Relaxed crystal structures

Mg6SbAsN2 (Fm-3m), relaxed in r2SCAN:
{"group": "Fm-3m", "cell": {"a": 8.552}, "sites": [["Mg", "24d", 0, 0.25, 0.25], ["Sb", "4a", 0, 0, 0], ["As", "4b", 0.5, 0.5, 0.5], ["N", "8c", 0.25, 0.25, 0.25]]}

Mg6SbPN2 (Imm2), relaxed in r2SCAN:
{"group": "Imm2", "cell": {"a": 6.02, "b": 8.495, "c": 6.028}, "sites": [["Mg", "2a", 0, 0, 0], ["Mg", "2b", 0, 0.5, 0.0678], ["Mg", "8e", 0.242, 0.268, 0.7617], ["Sb", "2a", 0, 0, 0.5205], ["P", "2b", 0, 0.5, 0.5236], ["N", "4d", 0, 0.2504, 0.0202]]}

Mg6SbPN2 (R32), relaxed in r2SCAN:
{"group": "R32", "cell": {"a": 6.02, "c": 14.724}, "sites": [["Sb", "3a", 0, 0, 0], ["P", "3b", 0, 0, 0.5], ["N", "6c", 0, 0, 0.2498], ["Mg", "9d", 0.5149, 0, 0], ["Mg", "9e", 0.4625, 0, 0.5]]}

Mg6SbPN2 (I-42m), relaxed in r2SCAN:
{"group": "I-42m", "cell": {"a": 6.004, "c": 8.551}, "sites": [["Mg", "4c", 0, 0.5, 0], ["Mg", "8i", 0.2238, 0.2238, 0.2613], ["Sb", "2a", 0, 0, 0], ["P", "2b", 0, 0, 0.5], ["N", "4d", 0, 0.5, 0.25]]}

Mg6SbPN2 (P4/mmm), relaxed in r2SCAN:
{"group": "P4/mmm", "cell": {"a": 6.016, "c": 4.242}, "sites": [["Sb", "1a", 0, 0, 0], ["P", "1c", 0.5, 0.5, 0], ["Mg", "2f", 0, 0.5, 0], ["Mg", "4k", 0.2553, 0.2553, 0.5], ["N", "2e", 0, 0.5, 0.5]]}

Mg6SbPN2 (I4/mmm), relaxed in r2SCAN:
{"group": "I4/mmm", "cell": {"a": 8.518, "c": 8.479}, "sites": [["Mg", "8h", 0.2307, 0.2307, 0], ["Mg", "16n", 0, 0.2452, 0.2676], ["Sb", "4c", 0, 0.5, 0], ["P", "2a", 0, 0, 0], ["P", "2b", 0, 0, 0.5], ["N", "8f", 0.25, 0.25, 0.25]]}
